Relaxed point defects in Ag8Al3 (C2/m)

Each is one defect in a periodic cell, named by the atoms that it adds and removes. Nearby atoms may have rearranged, and its site needn't be the most stable one. Unless it was free, the lattice is the bulk crystal's, which may come from another functional.

One Ag vacancy (Ag39Al15), relaxed in r2SCAN:
54
Lattice="-9.2619 0 0.0259 -2.7687 0 10.1824 4.6309 9.6729 -0.0129" pbc="T T T"
Al -4.631 1.926 0.012
Al 0.016 3.843 0.042
Al 0 7.747 0
Al -4.615 5.83 0.055
Ag -2.848 0 0.89
Ag -2.8 3.85 0.937
Ag 1.831 5.823 0.924
Ag -7.475 1.853 0.98
Ag -2.844 7.82 0.967
Ag -5.583 0 1.922
Ag -0.882 1.768 1.886
Ag -5.577 3.839 1.876
Ag -0.946 5.834 1.863
Ag -5.513 7.905 1.899
Ag -3.672 1.933 2.805
Ag 0.908 3.845 2.776
Ag -3.723 5.828 2.789
Ag 0.959 7.74 2.792
Al -1.942 0 3.735
Al -6.581 1.888 3.693
Al -1.852 3.856 3.673
Al -6.483 5.817 3.686
Al -1.95 7.785 3.68
Ag -9.281 1.839 4.614
Ag -4.71 3.856 4.636
Ag -0.079 5.817 4.624
Ag -4.65 7.834 4.601
Ag -4.683 0 4.651
Ag -7.327 0 5.543
Ag -2.698 1.962 5.54
Ag -7.373 3.872 5.541
Ag -2.742 5.801 5.528
Ag 1.933 7.711 5.527
Al -10.134 0 6.507
Al -5.536 1.95 6.498
Al -0.889 3.874 6.469
Al -5.52 5.799 6.482
Al -0.905 7.723 6.485
Ag -3.714 0 7.374
Ag -8.348 1.941 7.396
Ag -3.725 3.88 7.389
Ag -8.356 5.793 7.402
Ag -3.717 7.732 7.383
Ag -6.459 0 8.327
Ag -1.822 1.954 8.308
Ag -6.468 3.881 8.342
Ag -1.837 5.792 8.329
Ag -6.453 7.719 8.321
Ag -9.198 0 9.302
Ag -4.557 1.945 9.284
Ag -9.203 3.867 9.324
Ag -4.572 5.806 9.311
Ag 0.074 7.728 9.271
Al -2.758 0 10.11

One interstitial H atom (Ag32Al12H), relaxed in r2SCAN with the lattice free:
45
Lattice="0 5.9294 0.0003 10.7129 -0.0001 -0.059 3.235 -8.8935 -11.5955" pbc="T T T"
Al 8.96 -7.411 -11.554
Al 8.935 -4.446 -11.555
Ag 5.085 -4.446 -10.662
Ag 5.065 -7.411 -10.597
Ag 10.962 -5.928 -10.468
Ag 10.962 -2.964 -10.468
Ag 7.469 -5.926 -9.759
Ag 7.469 -2.966 -9.759
Ag 13.205 -4.446 -9.415
Ag 13.213 -1.481 -9.438
Ag 9.562 -4.446 -8.392
Ag 9.553 -1.481 -8.388
Ag 4.628 -5.923 -8.165
Ag 4.628 -2.969 -8.165
Al 11.783 -2.956 -7.69
Al 11.783 -0.007 -7.69
Al 6.761 -4.446 -7.582
Al 6.754 -1.482 -7.59
Ag 3.024 -4.446 -6.24
Ag 3.036 -1.482 -6.239
Ag 8.474 -2.962 -6.116
Ag 8.474 -0.001 -6.116
Ag 10.872 -1.482 -5.62
Ag 10.865 1.483 -5.627
Ag 5.601 -2.958 -5.448
Ag 5.601 -0.005 -5.448
Al 1.889 -2.956 -4.102
Al 1.889 -0.008 -4.102
Al 7.537 -1.482 -4.033
Al 7.542 1.483 -4.047
Ag 4.022 -1.482 -3.502
Ag 4.034 1.483 -3.52
Ag 9.773 -0.009 -3.368
Ag 9.773 2.975 -3.368
Ag 6.155 0.01 -2.269
Ag 6.155 2.956 -2.269
Ag 1.07 1.483 -1.936
Ag 1.148 4.448 -1.906
Ag 8.435 1.483 -1.266
Ag 8.394 4.448 -1.266
Ag 3.593 -0.062 -1.001
Ag 3.593 3.028 -1
H 2.558 1.483 -0.761
Al 10.398 -0.026 -0.124
Al 10.398 2.992 -0.124

One Al vacancy (Ag40Al14), relaxed in r2SCAN:
54
Lattice="-9.2619 0 0.0259 -2.7687 0 10.1824 4.6309 9.6729 -0.0129" pbc="T T T"
Ag -2.833 0 0.915
Ag -7.461 1.939 0.934
Ag -2.835 3.872 0.896
Ag 1.796 5.801 0.884
Ag -2.83 7.734 0.921
Ag -5.559 0 1.91
Ag -0.935 1.935 1.85
Ag -5.569 3.876 1.879
Ag -0.938 5.797 1.866
Ag -5.566 7.738 1.863
Ag -8.317 0 2.831
Ag -3.676 1.949 2.806
Ag 0.95 3.874 2.795
Ag -3.681 5.799 2.808
Ag 0.955 7.724 2.793
Al -1.866 0 3.728
Al -6.507 1.931 3.725
Al -1.877 3.854 3.714
Al -6.508 5.819 3.727
Al -1.876 7.742 3.712
Ag -0.055 5.793 4.643
Ag -4.623 0 4.656
Ag -9.312 1.904 4.666
Ag -4.686 3.88 4.656
Ag -4.681 7.769 4.653
Ag -2.713 5.809 5.548
Ag 1.942 7.764 5.549
Ag -7.302 0 5.552
Ag -2.689 1.909 5.562
Ag -7.344 3.864 5.56
Al -5.516 1.922 6.493
Al -0.88 3.814 6.477
Al -5.511 5.859 6.49
Al -0.885 7.751 6.48
Ag -3.738 0 7.398
Ag -8.377 1.897 7.383
Ag -3.721 3.865 7.384
Ag -8.352 5.808 7.397
Ag -3.746 7.776 7.37
Ag -6.512 0 8.333
Ag -1.833 1.909 8.309
Ag -6.472 3.877 8.316
Ag -1.841 5.795 8.304
Ag -6.464 7.764 8.322
Ag -9.215 0 9.323
Ag -4.594 1.93 9.27
Ag -9.206 3.854 9.287
Ag -4.575 5.819 9.274
Ag 0.037 7.743 9.257
Al -12.012 0 10.164
Al -7.415 1.922 10.18
Al -2.786 3.864 10.171
Al -7.417 5.809 10.184
Al -2.784 7.751 10.167
